Relaxed crystal structures

Cu3P (P-3m1), relaxed in r2SCAN:
{"group": "P-3m1", "cell": {"a": 4.022, "c": 7.109}, "sites": [["Cu", "2c", 0, 0, 0.2064], ["Cu", "2d", "1/3", "2/3", 0.0561], ["Cu", "2d", "1/3", "2/3", 0.4068], ["P", "2d", "1/3", "2/3", 0.7323]]}

LiCu2P (P-3m1), relaxed in r2SCAN:
{"group": "P-3m1", "cell": {"a": 3.998, "c": 7.482}, "sites": [["Cu", "2c", 0, 0, 0.2191], ["Cu", "2d", "1/3", "2/3", 0.064], ["Li", "2d", "1/3", "2/3", 0.4063], ["P", "2d", "1/3", "2/3", 0.7524]]}

LiCuGe (P4/nmm), relaxed in r2SCAN:
{"group": "P4/nmm", "origin": 2, "cell": {"a": 3.976, "c": 5.976}, "sites": [["Cu", "2a", 0.75, 0.25, 0], ["Ge", "2c", 0.25, 0.25, 0.2318], ["Li", "2c", 0.25, 0.25, 0.6862]]}

Li3RuCu3 (P-3), relaxed in r2SCAN:
{"group": "P-3", "cell": {"a": 5.115, "c": 9.173}, "sites": [["Ru", "2d", "1/3", "2/3", 0.1076], ["Cu", "6g", 0.8224, 0.1485, 0.1176], ["Li", "6g", 0.3295, -0.021, 0.3511]]}

Li3Cu4 (P-3), no spin, relaxed in r2SCAN:
{"group": "P-3", "cell": {"a": 4.983, "c": 9.233}, "sites": [["Cu", "2d", "1/3", "2/3", 0.1206], ["Cu", "6g", 0.822, 0.1565, 0.1124], ["Li", "6g", 0.3342, -0.0079, 0.3549]]}

LiCu2P (Cmcm), relaxed in r2SCAN:
{"group": "Cmcm", "cell": {"a": 3.911, "b": 14.701, "c": 3.836}, "sites": [["Cu", "4c", 0, 0.9465, 0.25], ["Cu", "4c", 0, 0.5599, 0.25], ["P", "4c", 0, 0.1385, 0.25], ["Li", "4c", 0, 0.3128, 0.25]]}

LiCu2P (Cmcm), relaxed in r2SCAN:
{"group": "Cmcm", "cell": {"a": 4.054, "b": 13.924, "c": 3.975}, "sites": [["Cu", "4c", 0, 0.9468, 0.25], ["Cu", "4c", 0, 0.5626, 0.25], ["P", "4c", 0, 0.1359, 0.25], ["Li", "4c", 0, 0.7524, 0.25]]}

NaCu2P (Cmcm), relaxed in r2SCAN:
{"group": "Cmcm", "cell": {"a": 4.04, "b": 15.815, "c": 3.965}, "sites": [["Cu", "4c", 0, 0.9536, 0.25], ["Cu", "4c", 0, 0.5541, 0.25], ["P", "4c", 0, 0.1224, 0.25], ["Na", "4c", 0, 0.3115, 0.25]]}

LiCuGe (I4mm), relaxed in r2SCAN:
{"group": "I4mm", "cell": {"a": 3.205, "c": 7.842}, "sites": [["Li", "2a", 0, 0, 0], ["Cu", "2a", 0, 0, 0.665], ["Ge", "2a", 0, 0, 0.3259]]}

Li2Cu3SiP (Cmcm), relaxed in r2SCAN:
{"group": "Cmcm", "cell": {"a": 3.77, "b": 27.907, "c": 3.743}, "sites": [["Cu", "4c", 0, 0.9707, 0.25], ["Cu", "4c", 0, 0.5315, 0.25], ["Cu", "4c", 0, 0.7498, 0.25], ["Si", "4c", 0, 0.0796, 0.25], ["P", "4c", 0, 0.3013, 0.25], ["Li", "4c", 0, 0.3925, 0.25], ["Li", "4c", 0, 0.1776, 0.25]]}

Li4MnCu4P (P4/n), relaxed in r2SCAN:
{"group": "P4/n", "origin": 2, "cell": {"a": 6.099, "c": 6.916}, "sites": [["Mn", "2c", 0.25, 0.25, 0.1009], ["Cu", "8g", 0.6518, 0.4377, 0.1225], ["P", "2c", 0.25, 0.25, 0.6629], ["Li", "8g", 0.1224, 0.9487, 0.3671]]}

Li3MnCu2 (Pmmn), relaxed in r2SCAN:
{"group": "Pmmn", "origin": 2, "cell": {"a": 7.98, "b": 2.693, "c": 8.212}, "sites": [["Mn", "2a", 0.25, 0.25, 0.0977], ["Cu", "4f", 0.5755, 0.25, 0.1105], ["Li", "2a", 0.25, 0.25, 0.6743], ["Li", "4f", 0.5813, 0.25, 0.6445]]}

Li2Cu3GaSi2 (Amm2), relaxed in r2SCAN:
{"group": "Amm2", "cell": {"a": 3.824, "b": 3.914, "c": 15.74}, "sites": [["Cu", "2a", 0, 0, 0.952], ["Ga", "2a", 0, 0, 0.5554], ["Si", "2a", 0, 0, 0.1508], ["Li", "2a", 0, 0, 0.3223], ["Cu", "2b", 0.5, 0, 0.0566], ["Cu", "2b", 0.5, 0, 0.447], ["Si", "2b", 0.5, 0, 0.8664], ["Li", "2b", 0.5, 0, 0.693]]}

NaCu2P (Cmcm), relaxed in PBEsol:
{"group": "Cmcm", "cell": {"a": 4.017, "b": 15.796, "c": 3.945}, "sites": [["Cu", "4c", 0, 0.9532, 0.25], ["Cu", "4c", 0, 0.5534, 0.25], ["P", "4c", 0, 0.1218, 0.25], ["Na", "4c", 0, 0.3113, 0.25]]}
